Relaxed crystal structures

CrCl3 (R-3), relaxed in r2SCAN:
{"group": "R-3", "cell": {"a": 6.008, "c": 18.055}, "sites": [["Cr", "6c", 0, 0, 0.3334], ["Cl", "18f", 0.3101, 0.3331, 0.2595]]}

CrBr2 (C2/m), relaxed in r2SCAN:
{"group": "C2/m", "cell": {"a": 7.217, "b": 3.634, "c": 6.518, "beta": 95.17}, "sites": [["Cr", "2a", 0, 0, 0], ["Br", "4i", 0.6469, 0, 0.2327]]}

CrCl2 (P4/mbm), relaxed in r2SCAN:
{"group": "P4/mbm", "cell": {"a": 7.164, "c": 3.362}, "sites": [["Cr", "2d", 0, 0.5, 0], ["Cl", "4h", 0.1624, 0.6624, 0.5]]}

CrCl3 (R-3c), relaxed in r2SCAN:
{"group": "R-3c", "cell": {"a": 5.944, "c": 16.15}, "sites": [["Cr", "6b", 0, 0, 0], ["Cl", "18e", 0.6539, 0, 0.25]]}

CrCl3 (P63/mcm), relaxed in r2SCAN:
{"group": "P6_3/mcm", "cell": {"a": 6.331, "c": 5.847}, "sites": [["Cr", "2b", 0, 0, 0], ["Cl", "6g", 0.2898, 0, 0.25]]}

CrCl (I-4m2), relaxed in r2SCAN:
{"group": "I-4m2", "cell": {"a": 3.445, "c": 7.184}, "sites": [["Cr", "2a", 0, 0, 0], ["Cl", "2c", 0, 0.5, 0.25]]}
